Relaxed structures: P4/mmm FePt(001) on P4/nmm CaHI(001)

2 cells of FePt(001) on 1 of CaHI(001), with [1-10] along [100]; the film is strained by +4.0% and +4.0% in the plane and −4.4% along its normal. The learned potential PET-MAD placed the film on the substrate, for up to three pairs of terminations. DFT then relaxed up to 6 Å on each side of the interface, with the rest of the substrate held and the rest of the film rigid, and the same atoms of each slab alone.

The interface (6 Ca, 8 Fe, 6 H, 6 I and 8 Pt atoms), relaxed in r2SCAN+rVV10:
34
Lattice="4.0116 0 0 0 4.0116 0 0 0 50.4" pbc="T T F"
I 2.009 4.011 6.76
Ca 0.002 2.004 8.352
H 0.002 0 9.565
H 2.004 2.005 9.565
Ca 2.006 0 10.777
I 0 2.006 12.348
I 2.006 0 15.533
Ca 0 2.006 17.105
H 0 0 18.32
H 2.006 2.006 18.32
Ca 2.006 0 19.534
I 0 2.006 21.106
I 2.006 0 24.291
Ca 0.001 2.006 25.854
H 0.001 0 27.065
H 2.007 2.006 27.065
Ca 2.008 0 28.264
I 0.001 2.004 29.825
Fe 3.869 0.036 32.905
Fe 2.083 1.931 32.902
Pt 3.997 1.997 34.585
Pt 1.96 3.991 34.6
Fe 1.981 1.987 36.418
Fe 3.977 3.996 36.417
Pt 3.984 1.989 38.229
Pt 1.978 3.994 38.229
Fe 1.978 1.989 40.002
Fe 3.984 3.994 40.002
Pt 3.984 1.989 41.775
Pt 1.978 3.994 41.775
Fe 1.978 1.989 43.548
Fe 3.984 3.994 43.548
Pt 3.984 1.989 45.32
Pt 1.978 3.994 45.32

The strained slab of P4/mmm FePt(001) alone (8 Fe and 8 Pt atoms), relaxed in r2SCAN+rVV10:
16
Lattice="4.0116 0 0 0 4.0116 0 0 0 25.6" pbc="T T F"
Fe 1.996 2.002 6.586
Fe 4.002 4.008 6.586
Pt 4.002 2.002 8.319
Pt 1.996 4.008 8.319
Fe 1.996 2.002 10.112
Fe 4.002 4.008 10.112
Pt 4.002 2.002 11.914
Pt 1.996 4.008 11.914
Fe 1.996 2.002 13.686
Fe 4.002 4.008 13.686
Pt 4.002 2.002 15.459
Pt 1.996 4.008 15.459
Fe 1.996 2.002 17.232
Fe 4.002 4.008 17.232
Pt 4.002 2.002 19.005
Pt 1.996 4.008 19.005

The interface (6 Ca, 8 Fe, 6 H, 6 I and 8 Pt atoms), relaxed in r2SCAN+rVV10:
34
Lattice="4.0116 0 0 0 4.0116 0 0 0 51.2" pbc="T T F"
I 2.009 4.011 6.518
Ca 0.002 2.004 8.111
H 0.002 0 9.323
H 2.004 2.005 9.323
Ca 2.006 0 10.535
I 0 2.006 12.107
I 2.006 0 15.292
Ca 0 2.006 16.864
H 0 0 18.078
H 2.006 2.006 18.078
Ca 2.006 0 19.293
I 0 2.006 20.865
I 2.006 0 24.05
Ca 0 2.006 25.617
H 0 0 26.827
H 2.006 2.006 26.827
Ca 2.006 0 28.025
I 0 2.005 29.574
Pt 0.004 1.993 32.462
Pt 2.009 3.999 32.481
Fe 2.008 1.993 34.088
Fe 0.003 3.999 34.088
Pt 0.003 1.994 35.881
Pt 2.009 3.999 35.886
Fe 2.008 1.994 37.673
Fe 0.003 4 37.673
Pt 0.003 1.994 39.446
Pt 2.008 4 39.446
Fe 2.008 1.994 41.218
Fe 0.003 4 41.218
Pt 0.003 1.994 42.991
Pt 2.008 4 42.991
Fe 2.008 1.994 44.764
Fe 0.003 4 44.764

The strained slab of P4/mmm FePt(001) alone (8 Fe and 8 Pt atoms), relaxed in r2SCAN+rVV10:
16
Lattice="4.0116 0 0 0 4.0116 0 0 0 25.6" pbc="T T F"
Pt 0.004 1.992 6.716
Pt 2.01 3.997 6.716
Fe 2.01 1.992 8.319
Fe 0.004 3.997 8.319
Pt 0.005 1.992 10.156
Pt 2.011 3.998 10.156
Fe 2.011 1.992 11.914
Fe 0.005 3.998 11.914
Pt 0.005 1.992 13.686
Pt 2.011 3.998 13.686
Fe 2.011 1.992 15.459
Fe 0.005 3.998 15.459
Pt 0.005 1.992 17.232
Pt 2.011 3.998 17.232
Fe 2.011 1.992 19.005
Fe 0.005 3.998 19.005
